Relaxed structures from a DFT study of Hf(OiPr)4 adsorbed on bare TiN(100)

They can include metastable forms and reference structures, such as a clean host or a free molecule. Learned potentials proposed many of the starting structures, and made any amorphous part.

A slab (C12H28HfN80O4Ti80), relaxed in r2SCAN+rVV10 with the first 80 atoms held:
205
Lattice="13.3585 0 0 0 13.3585 0 0 0 30" pbc="T T F"
N 0 0 5
N 6.679 0 5
Ti 4.676 0.668 5
Ti 11.355 0.668 5
N 2.672 1.336 5
N 9.351 1.336 5
Ti 0.668 2.004 5
Ti 7.347 2.004 5
N 5.343 2.672 5
N 12.023 2.672 5
Ti 3.34 3.34 5
Ti 10.019 3.34 5
N 1.336 4.008 5
N 8.015 4.008 5
Ti 6.011 4.676 5
Ti 12.691 4.676 5
N 4.008 5.343 5
N 10.687 5.343 5
Ti 2.004 6.011 5
Ti 8.683 6.011 5
N 0 6.679 5
N 6.679 6.679 5
Ti 4.676 7.347 5
Ti 11.355 7.347 5
N 2.672 8.015 5
N 9.351 8.015 5
Ti 0.668 8.683 5
Ti 7.347 8.683 5
N 5.343 9.351 5
N 12.023 9.351 5
Ti 3.34 10.019 5
Ti 10.019 10.019 5
N 1.336 10.687 5
N 8.015 10.687 5
Ti 6.011 11.355 5
Ti 12.691 11.355 5
N 4.008 12.023 5
N 10.687 12.023 5
Ti 2.004 12.691 5
Ti 8.683 12.691 5
Ti 0 0 7.112
Ti 6.679 0 7.112
N 4.676 0.668 7.112
N 11.355 0.668 7.112
Ti 2.672 1.336 7.112
Ti 9.351 1.336 7.112
N 0.668 2.004 7.112
N 7.347 2.004 7.112
Ti 5.343 2.672 7.112
Ti 12.023 2.672 7.112
N 3.34 3.34 7.112
N 10.019 3.34 7.112
Ti 1.336 4.008 7.112
Ti 8.015 4.008 7.112
N 6.011 4.676 7.112
N 12.691 4.676 7.112
Ti 4.008 5.343 7.112
Ti 10.687 5.343 7.112
N 2.004 6.011 7.112
N 8.683 6.011 7.112
Ti 0 6.679 7.112
Ti 6.679 6.679 7.112
N 4.676 7.347 7.112
N 11.355 7.347 7.112
Ti 2.672 8.015 7.112
Ti 9.351 8.015 7.112
N 0.668 8.683 7.112
N 7.347 8.683 7.112
Ti 5.343 9.351 7.112
Ti 12.023 9.351 7.112
N 3.34 10.019 7.112
N 10.019 10.019 7.112
Ti 1.336 10.687 7.112
Ti 8.015 10.687 7.112
N 6.011 11.355 7.112
N 12.691 11.355 7.112
Ti 4.008 12.023 7.112
Ti 10.687 12.023 7.112
N 2.004 12.691 7.112
N 8.683 12.691 7.112
N 6.678 0.001 9.236
Ti 4.681 0.673 9.219
Ti 11.353 0.663 9.212
N 2.673 1.335 9.234
N 9.351 1.336 9.236
Ti 0.668 2.001 9.208
Ti 7.347 2.005 9.219
N 5.344 2.673 9.236
N 12.022 2.673 9.235
Ti 3.344 3.348 9.215
Ti 10.015 3.336 9.219
N 1.337 4.009 9.236
N 8.016 4.008 9.237
Ti 6.016 4.672 9.218
Ti 12.693 4.696 9.238
N 4.006 5.345 9.234
N 10.689 5.344 9.233
Ti 1.993 6.034 9.226
Ti 8.693 6.008 9.216
N 6.679 6.68 9.236
Ti 4.653 7.351 9.237
Ti 11.378 7.358 9.226
N 9.354 8.014 9.232
Ti 7.348 8.684 9.205
N 5.341 9.353 9.237
Ti 3.315 10.008 9.227
Ti 10.04 10.013 9.234
N 8.016 10.689 9.235
Ti 12.704 11.331 9.229
Ti 6.004 11.359 9.213
N 4.006 12.021 9.234
N 10.688 12.022 9.239
Ti 1.999 12.669 9.237
Ti 8.675 12.697 9.214
N 13.356 13.355 9.236
N 0.001 6.682 9.259
N 2.667 8.016 9.256
N 12.027 9.35 9.259
N 1.334 10.682 9.26
Ti 0.669 8.682 9.38
Ti 6.68 0 11.229
Ti 13.339 0.022 11.225
Ti 2.674 1.331 11.22
Ti 9.351 1.337 11.229
Ti 5.343 2.672 11.229
Ti 12.022 2.675 11.222
Ti 1.356 3.981 11.222
Ti 8.015 4.01 11.23
Ti 4.016 5.322 11.229
Ti 10.665 5.336 11.233
Ti 6.675 6.681 11.223
Ti 9.324 7.998 11.217
Ti 5.371 9.37 11.222
Ti 8.021 10.692 11.222
Ti 4.031 12.03 11.229
Ti 10.676 12.048 11.225
N 2.015 5.981 11.342
N 11.328 7.335 11.334
N 3.368 10.031 11.343
N 4.684 0.674 11.389
N 11.348 0.673 11.389
N 0.668 2.002 11.387
N 7.347 2.005 11.388
N 3.345 3.333 11.39
N 10.011 3.334 11.389
N 12.683 4.633 11.379
N 6.017 4.669 11.389
N 8.676 6.009 11.388
Ti 13.324 6.559 11.365
N 4.716 7.341 11.384
Ti 2.786 7.978 11.361
N 7.349 8.686 11.384
Ti 11.905 9.38 11.362
N 9.983 10.034 11.382
Ti 1.371 10.801 11.365
N 6.018 11.36 11.389
N 12.672 11.38 11.356
N 2.015 12.727 11.373
N 8.679 12.7 11.388
N 0.668 8.68 11.455
Hf 0.664 8.675 13.436
O 0 6.712 13.547
O 2.63 8.019 13.511
H 11.162 4.871 13.551
H 4.571 5.981 13.567
O 12.043 9.287 13.555
O 1.311 10.642 13.554
H 3.49 12.473 13.59
H 1.217 0.026 13.72
H 9.383 9.366 13.715
H 10.773 6.603 13.83
H 0.115 4.078 13.964
H 11.177 11.057 14.113
H 2.959 5.545 14.196
H 3.833 10.812 14.162
C 11.241 5.714 14.252
C 3.863 6.126 14.389
C 3.314 11.744 14.392
C 3.51 7.601 14.533
H 4.434 8.197 14.456
C 11.285 10.026 14.493
C 12.705 5.986 14.577
C 1.82 11.497 14.564
C 1.026 12.793 14.62
C 9.904 9.415 14.673
H 13.313 12.589 14.683
C 0.097 4.696 14.867
H 9.99 8.407 15.085
H 1.123 4.896 15.176
H 10.695 5.417 15.151
H 4.346 5.745 15.292
H 3.74 12.175 15.302
H 9.303 10.018 15.358
H 1.32 0.034 15.485
H 12.725 6.613 15.487
H 1.69 10.981 15.531
H 12.96 4.128 15.659
H 13.019 10.507 15.704
C 12.028 10.065 15.822
C 2.849 7.885 15.877
H 1.936 7.285 15.974
H 2.594 8.946 15.958
H 12.132 9.046 16.213
H 11.487 10.654 16.566
H 3.503 7.633 16.714

A slab (C12H28HfN80O4Ti80), relaxed in r2SCAN+rVV10 with the first 80 atoms held:
205
Lattice="13.3585 0 0 0 13.3585 0 0 0 30" pbc="T T F"
N 0 0 5
N 6.679 0 5
Ti 4.676 0.668 5
Ti 11.355 0.668 5
N 2.672 1.336 5
N 9.351 1.336 5
Ti 0.668 2.004 5
Ti 7.347 2.004 5
N 5.343 2.672 5
N 12.023 2.672 5
Ti 3.34 3.34 5
Ti 10.019 3.34 5
N 1.336 4.008 5
N 8.015 4.008 5
Ti 6.011 4.676 5
Ti 12.691 4.676 5
N 4.008 5.343 5
N 10.687 5.343 5
Ti 2.004 6.011 5
Ti 8.683 6.011 5
N 0 6.679 5
N 6.679 6.679 5
Ti 4.676 7.347 5
Ti 11.355 7.347 5
N 2.672 8.015 5
N 9.351 8.015 5
Ti 0.668 8.683 5
Ti 7.347 8.683 5
N 5.343 9.351 5
N 12.023 9.351 5
Ti 3.34 10.019 5
Ti 10.019 10.019 5
N 1.336 10.687 5
N 8.015 10.687 5
Ti 6.011 11.355 5
Ti 12.691 11.355 5
N 4.008 12.023 5
N 10.687 12.023 5
Ti 2.004 12.691 5
Ti 8.683 12.691 5
Ti 0 0 7.112
Ti 6.679 0 7.112
N 4.676 0.668 7.112
N 11.355 0.668 7.112
Ti 2.672 1.336 7.112
Ti 9.351 1.336 7.112
N 0.668 2.004 7.112
N 7.347 2.004 7.112
Ti 5.343 2.672 7.112
Ti 12.023 2.672 7.112
N 3.34 3.34 7.112
N 10.019 3.34 7.112
Ti 1.336 4.008 7.112
Ti 8.015 4.008 7.112
N 6.011 4.676 7.112
N 12.691 4.676 7.112
Ti 4.008 5.343 7.112
Ti 10.687 5.343 7.112
N 2.004 6.011 7.112
N 8.683 6.011 7.112
Ti 0 6.679 7.112
Ti 6.679 6.679 7.112
N 4.676 7.347 7.112
N 11.355 7.347 7.112
Ti 2.672 8.015 7.112
Ti 9.351 8.015 7.112
N 0.668 8.683 7.112
N 7.347 8.683 7.112
Ti 5.343 9.351 7.112
Ti 12.023 9.351 7.112
N 3.34 10.019 7.112
N 10.019 10.019 7.112
Ti 1.336 10.687 7.112
Ti 8.015 10.687 7.112
N 6.011 11.355 7.112
N 12.691 11.355 7.112
Ti 4.008 12.023 7.112
Ti 10.687 12.023 7.112
N 2.004 12.691 7.112
N 8.683 12.691 7.112
N 0.001 0.001 9.236
N 6.679 0.001 9.236
Ti 4.672 0.664 9.219
Ti 11.36 0.676 9.213
N 2.673 1.335 9.236
N 9.352 1.338 9.236
Ti 0.673 2 9.219
Ti 7.35 2.027 9.237
N 5.345 2.673 9.233
N 12.021 2.673 9.233
Ti 3.348 3.335 9.215
Ti 10.007 3.363 9.226
N 1.335 4.006 9.235
Ti 6.034 4.687 9.228
Ti 12.668 4.678 9.238
N 4.01 5.342 9.236
Ti 2.003 6.011 9.206
N 13.356 6.68 9.235
Ti 4.698 7.346 9.238
Ti 11.332 7.336 9.228
N 2.671 8.016 9.235
Ti 0.657 8.688 9.216
Ti 7.358 8.661 9.227
N 5.345 9.35 9.232
N 12.021 9.349 9.233
Ti 3.336 10.023 9.22
Ti 10.018 9.996 9.237
N 1.335 10.687 9.237
N 8.014 10.685 9.235
Ti 6.006 11.345 9.215
Ti 12.694 11.358 9.219
N 4.007 12.022 9.237
N 10.687 12.022 9.235
Ti 2.004 12.691 9.219
Ti 8.683 12.691 9.204
N 8.016 4.012 9.256
N 10.682 5.344 9.261
N 6.684 6.679 9.259
N 9.35 8.011 9.26
Ti 8.683 6.012 9.379
Ti -0.001 -0.001 11.229
Ti 6.68 0.004 11.223
Ti 2.671 1.337 11.229
Ti 9.368 1.31 11.22
Ti 12.03 2.648 11.23
Ti 5.321 2.665 11.231
Ti 1.331 4.005 11.222
Ti 3.982 5.324 11.222
Ti 0.026 6.695 11.22
Ti 2.675 8.015 11.222
Ti 5.335 9.374 11.234
Ti 12.044 9.36 11.235
Ti 1.336 10.685 11.23
Ti 7.999 10.714 11.219
Ti 4.009 12.023 11.23
Ti 10.687 12.019 11.221
N 10.03 3.313 11.341
N 5.982 4.667 11.343
N 11.381 7.355 11.337
N 7.339 8.711 11.337
N 4.668 0.663 11.388
N 11.358 0.662 11.388
N 0.673 1.995 11.39
N 7.341 1.964 11.383
N 3.333 3.335 11.39
Ti 7.977 3.894 11.36
N 12.73 4.664 11.382
Ti 10.805 5.306 11.367
N 2.003 6.01 11.386
Ti 6.56 6.718 11.364
N 4.633 7.355 11.379
Ti 9.388 8.133 11.366
N 0.674 8.686 11.389
N 3.333 10.027 11.389
N 10.026 10.061 11.38
N 6.008 11.362 11.389
N 12.699 11.361 11.389
N 2.004 12.69 11.388
N 8.683 12.691 11.384
N 8.682 6.013 11.453
Hf 8.674 6.014 13.431
H 5.911 2.136 13.534
O 8.011 4.048 13.519
H 4.828 8.854 13.538
H 12.332 3.07 13.62
O 10.641 5.369 13.568
O 6.72 6.701 13.553
O 9.355 7.971 13.553
H 11.452 9.909 13.557
H 11.961 8.195 13.73
H 6.551 9.3 13.785
H 13.317 5.351 13.855
H 10.612 2.813 14.042
H 4.098 6.537 14.019
H 5.502 3.787 14.085
C 5.682 8.814 14.227
C 11.461 9.032 14.218
H 9.127 10.547 14.166
C 6.045 2.873 14.332
C 11.553 3.255 14.372
H 8.094 2.243 14.475
C 7.525 3.185 14.527
C 11.393 4.752 14.604
C 5.998 7.365 14.58
C 10.035 8.651 14.597
C 12.736 5.441 14.778
C 4.73 6.594 14.911
H 12.607 6.498 15.013
C 9.234 9.872 15.021
H 12.033 9.312 15.105
H 5.384 9.37 15.12
H 5.613 2.436 15.235
H 4.957 5.58 15.243
H 11.883 2.757 15.286
H 8.24 9.589 15.368
H 10.828 4.882 15.543
H 6.641 7.381 15.479
H 10.1 7.959 15.458
H 13.306 4.974 15.585
H 4.163 7.098 15.698
H 9.742 10.413 15.823
C 7.775 3.837 15.881
H 8.839 4.056 16.007
H 7.204 4.77 15.955
H 7.467 3.192 16.706

The free adsorbate (C12H28HfO4), relaxed in r2SCAN+rVV10:
45
C12H28HfO4
Hf -0.092 0.333 0.152
C 3.348 -0.916 -1.084
C 2.054 -1.17 -1.839
C 1.78 -2.654 -2.024
O 0.978 -0.58 -1.154
H 4.203 -1.328 -1.622
H 3.3 -1.385 -0.097
H 3.505 0.155 -0.947
H 2.12 -0.697 -2.829
H 1.716 -3.144 -1.05
H 2.577 -3.129 -2.599
H 0.835 -2.804 -2.549
C -1.89 -3.046 0.664
C -1.226 -2.255 1.779
C 0.024 -2.945 2.301
O -0.897 -0.968 1.317
H -2.776 -2.523 0.302
H -2.19 -4.038 1.009
H -1.192 -3.165 -0.17
H -1.939 -2.138 2.607
H 0.491 -2.345 3.083
H 0.742 -3.072 1.487
H -0.212 -3.929 2.71
C -2.975 0.608 -2.469
C -2.722 1.586 -1.332
C -3.801 1.511 -0.265
O -1.466 1.326 -0.756
H -3.017 -0.412 -2.078
H -2.171 0.662 -3.204
H -3.921 0.825 -2.969
H -2.694 2.606 -1.741
H -3.833 0.505 0.16
H -3.591 2.217 0.54
H -4.783 1.743 -0.683
C 0.752 3.897 1.345
C 1.587 2.684 1.723
C 3.019 2.799 1.228
O 1.003 1.52 1.197
H -0.272 3.782 1.702
H 0.726 4.007 0.258
H 1.17 4.809 1.777
H 1.598 2.586 2.818
H 3.585 1.904 1.491
H 3.515 3.666 1.668
H 3.03 2.908 0.141

A slab (C12H28HfN80O4Ti80), relaxed in rev-vdW-DF2 with the first 80 atoms held:
205
Lattice="13.3772 0 0 0 13.3772 0 0 0 30.042" pbc="T T F"
N 0 0 5.007
N 6.688 0 5.007
Ti 4.683 0.669 5.007
Ti 11.371 0.669 5.007
N 2.676 1.338 5.007
N 9.364 1.338 5.007
Ti 0.669 2.007 5.007
Ti 7.357 2.007 5.007
N 5.351 2.676 5.007
N 12.04 2.676 5.007
Ti 3.345 3.345 5.007
Ti 10.033 3.345 5.007
N 1.338 4.014 5.007
N 8.026 4.014 5.007
Ti 6.019 4.683 5.007
Ti 12.709 4.683 5.007
N 4.014 5.351 5.007
N 10.702 5.351 5.007
Ti 2.007 6.019 5.007
Ti 8.695 6.019 5.007
N 0 6.688 5.007
N 6.688 6.688 5.007
Ti 4.683 7.357 5.007
Ti 11.371 7.357 5.007
N 2.676 8.026 5.007
N 9.364 8.026 5.007
Ti 0.669 8.695 5.007
Ti 7.357 8.695 5.007
N 5.351 9.364 5.007
N 12.04 9.364 5.007
Ti 3.345 10.033 5.007
Ti 10.033 10.033 5.007
N 1.338 10.702 5.007
N 8.026 10.702 5.007
Ti 6.019 11.371 5.007
Ti 12.709 11.371 5.007
N 4.014 12.04 5.007
N 10.702 12.04 5.007
Ti 2.007 12.709 5.007
Ti 8.695 12.709 5.007
Ti 0 0 7.122
Ti 6.688 0 7.122
N 4.683 0.669 7.122
N 11.371 0.669 7.122
Ti 2.676 1.338 7.122
Ti 9.364 1.338 7.122
N 0.669 2.007 7.122
N 7.357 2.007 7.122
Ti 5.351 2.676 7.122
Ti 12.04 2.676 7.122
N 3.345 3.345 7.122
N 10.033 3.345 7.122
Ti 1.338 4.014 7.122
Ti 8.026 4.014 7.122
N 6.019 4.683 7.122
N 12.709 4.683 7.122
Ti 4.014 5.351 7.122
Ti 10.702 5.351 7.122
N 2.007 6.019 7.122
N 8.695 6.019 7.122
Ti 0 6.688 7.122
Ti 6.688 6.688 7.122
N 4.683 7.357 7.122
N 11.371 7.357 7.122
Ti 2.676 8.026 7.122
Ti 9.364 8.026 7.122
N 0.669 8.695 7.122
N 7.357 8.695 7.122
Ti 5.351 9.364 7.122
Ti 12.04 9.364 7.122
N 3.345 10.033 7.122
N 10.033 10.033 7.122
Ti 1.338 10.702 7.122
Ti 8.026 10.702 7.122
N 6.019 11.371 7.122
N 12.709 11.371 7.122
Ti 4.014 12.04 7.122
Ti 10.702 12.04 7.122
N 2.007 12.709 7.122
N 8.695 12.709 7.122
N 6.687 0.001 9.249
Ti 4.686 0.673 9.228
Ti 11.368 0.665 9.221
N 2.676 1.337 9.247
Ti 0.669 2.004 9.218
Ti 7.357 2.007 9.228
N 12.039 2.677 9.248
Ti 10.029 3.341 9.228
Ti 3.349 3.351 9.224
N 1.339 4.014 9.249
Ti 6.025 4.679 9.227
Ti 12.711 4.701 9.247
N 4.012 5.352 9.246
N 10.703 5.352 9.245
Ti 1.995 6.044 9.24
Ti 8.703 6.016 9.225
N 6.688 6.689 9.249
Ti 4.661 7.361 9.245
Ti 11.395 7.369 9.24
N 9.367 8.024 9.245
Ti 7.358 8.697 9.216
Ti 3.319 10.021 9.241
Ti 10.053 10.028 9.242
N 8.027 10.703 9.247
Ti 12.722 11.345 9.243
Ti 6.014 11.375 9.223
N 4.012 12.038 9.246
Ti 2.002 12.688 9.246
Ti 8.688 12.714 9.224
N 13.375 13.374 9.249
N 9.364 1.337 9.25
N 5.352 2.677 9.25
N 8.027 4.013 9.251
N 0.001 6.691 9.272
N 2.672 8.027 9.269
N 5.348 9.366 9.251
N 12.044 9.363 9.273
N 1.337 10.697 9.273
N 10.703 12.039 9.252
Ti 0.67 8.693 9.389
Ti 6.69 0.001 11.244
Ti 13.358 0.022 11.239
Ti 2.678 1.335 11.235
Ti 9.363 1.339 11.245
Ti 5.351 2.675 11.244
Ti 12.038 2.678 11.236
Ti 1.357 3.987 11.237
Ti 8.025 4.014 11.245
Ti 4.022 5.327 11.241
Ti 10.678 5.343 11.244
Ti 6.686 6.69 11.237
Ti 9.338 8.01 11.231
Ti 5.378 9.383 11.236
Ti 8.031 10.707 11.236
Ti 4.037 12.047 11.242
Ti 10.691 12.066 11.239
N 4.69 0.674 11.403
N 11.364 0.674 11.402
N 0.669 2.005 11.401
N 7.357 2.007 11.402
N 3.35 3.338 11.403
N 10.025 3.339 11.403
N 12.699 4.64 11.394
N 6.025 4.675 11.402
N 2.019 5.988 11.361
N 8.689 6.017 11.401
Ti 13.34 6.569 11.381
N 11.343 7.346 11.354
N 4.722 7.351 11.398
Ti 2.789 7.986 11.376
N 7.359 8.697 11.398
Ti 11.923 9.395 11.379
N 3.374 10.044 11.362
N 9.998 10.048 11.395
Ti 1.375 10.815 11.38
N 6.026 11.376 11.402
N 12.691 11.397 11.376
N 2.018 12.745 11.389
N 8.691 12.718 11.402
N 0.669 8.692 11.468
O 2.637 8.015 13.549
Hf 0.669 8.684 13.459
H 11.126 4.912 13.593
H 4.584 5.984 13.577
O 13.369 6.717 13.57
O 12.063 9.313 13.59
O 1.328 10.659 13.581
H 3.556 12.468 13.615
H 9.396 9.504 13.731
H 1.264 0.03 13.78
H 10.771 6.656 13.917
H 0.062 4.05 13.98
H 3.88 10.78 14.157
H 11.27 11.124 14.168
H 3.008 5.532 14.315
C 11.24 5.746 14.313
C 3.915 6.141 14.439
C 3.373 11.722 14.41
H 4.469 8.226 14.461
C 11.327 10.076 14.539
C 12.719 5.988 14.612
C 3.545 7.618 14.567
C 1.873 11.496 14.599
C 9.913 9.527 14.7
C 1.1 12.81 14.691
H 0.022 12.623 14.8
C 0.078 4.68 14.884
H 9.944 8.506 15.113
H 1.124 4.864 15.166
H 10.705 5.438 15.226
H 4.461 5.793 15.33
H 3.821 12.132 15.328
H 9.328 10.161 15.386
H 12.769 6.612 15.532
H 1.443 0.026 15.554
H 1.748 10.963 15.567
H 12.969 4.122 15.7
H 13.075 10.472 15.786
C 2.915 7.912 15.928
C 12.057 10.066 15.881
H 2.652 8.979 16.014
H 2.003 7.303 16.062
H 12.114 9.032 16.265
H 11.526 10.673 16.629
H 3.602 7.67 16.752

A slab (C12H28HfN80O4Ti80), relaxed in vdW-DF2 with the first 80 atoms held:
205
Lattice="13.6898 0 0 0 13.6898 0 0 0 30.744" pbc="T T F"
N 0 0 5.124
N 6.845 0 5.124
Ti 4.792 0.685 5.124
Ti 11.637 0.685 5.124
N 2.738 1.369 5.124
N 9.583 1.369 5.124
Ti 0.685 2.054 5.124
Ti 7.529 2.054 5.124
N 5.476 2.738 5.124
N 12.321 2.738 5.124
Ti 3.423 3.423 5.124
Ti 10.268 3.423 5.124
N 1.369 4.107 5.124
N 8.214 4.107 5.124
Ti 6.16 4.792 5.124
Ti 13.006 4.792 5.124
N 4.107 5.476 5.124
N 10.952 5.476 5.124
Ti 2.054 6.16 5.124
Ti 8.898 6.16 5.124
N 0 6.845 5.124
N 6.845 6.845 5.124
Ti 4.792 7.529 5.124
Ti 11.637 7.529 5.124
N 2.738 8.214 5.124
N 9.583 8.214 5.124
Ti 0.685 8.898 5.124
Ti 7.529 8.898 5.124
N 5.476 9.583 5.124
N 12.321 9.583 5.124
Ti 3.423 10.268 5.124
Ti 10.268 10.268 5.124
N 1.369 10.952 5.124
N 8.214 10.952 5.124
Ti 6.16 11.637 5.124
Ti 13.006 11.637 5.124
N 4.107 12.321 5.124
N 10.952 12.321 5.124
Ti 2.054 13.006 5.124
Ti 8.898 13.006 5.124
Ti 0 0 7.288
Ti 6.845 0 7.288
N 4.792 0.685 7.288
N 11.637 0.685 7.288
Ti 2.738 1.369 7.288
Ti 9.583 1.369 7.288
N 0.685 2.054 7.288
N 7.529 2.054 7.288
Ti 5.476 2.738 7.288
Ti 12.321 2.738 7.288
N 3.423 3.423 7.288
N 10.268 3.423 7.288
Ti 1.369 4.107 7.288
Ti 8.214 4.107 7.288
N 6.16 4.792 7.288
N 13.006 4.792 7.288
Ti 4.107 5.476 7.288
Ti 10.952 5.476 7.288
N 2.054 6.16 7.288
N 8.898 6.16 7.288
Ti 0 6.845 7.288
Ti 6.845 6.845 7.288
N 4.792 7.529 7.288
N 11.637 7.529 7.288
Ti 2.738 8.214 7.288
Ti 9.583 8.214 7.288
N 0.685 8.898 7.288
N 7.529 8.898 7.288
Ti 5.476 9.583 7.288
Ti 12.321 9.583 7.288
N 3.423 10.268 7.288
N 10.268 10.268 7.288
Ti 1.369 10.952 7.288
Ti 8.214 10.952 7.288
N 6.16 11.637 7.288
N 13.006 11.637 7.288
Ti 4.107 12.321 7.288
Ti 10.952 12.321 7.288
N 2.054 13.006 7.288
N 8.898 13.006 7.288
Ti 4.799 0.692 9.44
Ti 11.633 0.681 9.435
Ti 0.684 2.052 9.43
Ti 7.529 2.054 9.445
Ti 3.426 3.427 9.436
Ti 10.259 3.414 9.439
Ti 6.169 4.785 9.439
Ti 8.903 6.157 9.437
Ti 7.53 8.9 9.428
Ti 6.156 11.641 9.435
Ti 8.889 13.014 9.438
N 6.844 0.001 9.475
N 2.739 1.367 9.472
N 9.582 1.369 9.476
N 5.477 2.739 9.476
N 12.319 2.74 9.473
N 1.371 4.109 9.474
N 8.214 4.107 9.476
Ti 13.011 4.816 9.468
N 4.106 5.476 9.474
N 10.951 5.477 9.474
Ti 2.034 6.199 9.471
N 0.001 6.85 9.507
N 6.843 6.845 9.474
Ti 4.766 7.536 9.468
Ti 11.674 7.55 9.471
N 2.732 8.215 9.509
N 9.585 8.211 9.472
N 5.474 9.586 9.479
N 12.326 9.582 9.508
Ti 3.384 10.247 9.475
Ti 10.292 10.261 9.467
N 1.368 10.945 9.508
N 8.216 10.954 9.474
Ti 13.026 11.599 9.474
N 4.107 12.319 9.474
N 10.953 12.321 9.479
Ti 2.047 12.98 9.467
N 13.687 13.687 9.473
Ti 0.684 8.897 9.648
Ti 6.851 0 11.513
Ti 13.657 0.038 11.503
Ti 2.741 1.358 11.5
Ti 9.582 1.375 11.515
Ti 5.476 2.732 11.514
Ti 12.318 2.75 11.501
Ti 1.402 4.069 11.503
Ti 8.207 4.109 11.515
Ti 4.119 5.433 11.502
Ti 10.909 5.464 11.504
Ti 6.833 6.845 11.504
Ti 9.543 8.181 11.5
Ti 5.516 9.617 11.507
Ti 8.228 10.957 11.505
Ti 4.149 12.333 11.504
Ti 10.938 12.364 11.507
N 2.071 6.123 11.621
N 11.598 7.511 11.62
N 3.46 10.284 11.632
N 12.985 11.673 11.63
N 4.803 0.687 11.655
N 11.629 0.693 11.657
N 0.685 2.053 11.651
N 7.529 2.054 11.654
N 3.429 3.414 11.656
N 10.255 3.42 11.655
N 12.988 4.746 11.658
N 6.162 4.78 11.655
N 8.889 6.155 11.657
Ti 13.638 6.688 11.678
N 4.834 7.516 11.663
Ti 2.889 8.158 11.674
N 7.53 8.9 11.651
Ti 12.165 9.626 11.67
N 10.226 10.287 11.663
Ti 1.419 11.106 11.671
N 6.17 11.643 11.657
N 2.07 13.049 11.654
N 8.896 13.019 11.655
N 0.682 8.898 11.78
Hf 0.678 8.902 13.789
O 0.012 6.892 13.881
O 2.675 8.208 13.929
O 12.354 9.543 13.927
O 1.349 10.912 13.921
H 9.637 9.417 14.05
H 0.938 0.017 14.075
H 4.882 6.619 14.071
H 3.35 12.891 14.101
H 0.459 4.145 14.188
H 11.736 4.905 14.173
H 11.308 11.182 14.629
H 4.432 8.998 14.678
H 11.283 6.467 14.89
C 3.7 8.221 14.949
C 11.495 10.138 14.927
H 3.774 11.38 14.936
H 13.351 12.754 14.865
C 0.704 13.072 14.934
C 0.674 4.816 15.025
H 1.712 5.145 14.956
C 11.932 5.597 14.998
C 13.41 6.022 15.004
C 4.419 6.864 15.026
C 10.149 9.399 15.011
C 1.646 11.855 14.982
C 3.131 12.262 14.968
H 3.713 6.073 15.292
H 10.302 8.359 15.313
H 9.498 9.88 15.747
H 5.206 6.895 15.786
H 0.824 13.68 15.836
H 11.677 5.084 15.931
H 13.588 6.611 15.92
H 1.459 11.336 15.934
H 3.374 12.839 15.865
H 0.546 4.245 15.95
C 3.075 8.576 16.311
H 2.581 9.55 16.282
C 12.199 10.129 16.296
H 13.139 10.682 16.264
H 2.343 7.813 16.599
H 12.402 9.097 16.607
H 3.839 8.618 17.092
H 11.569 10.59 17.061
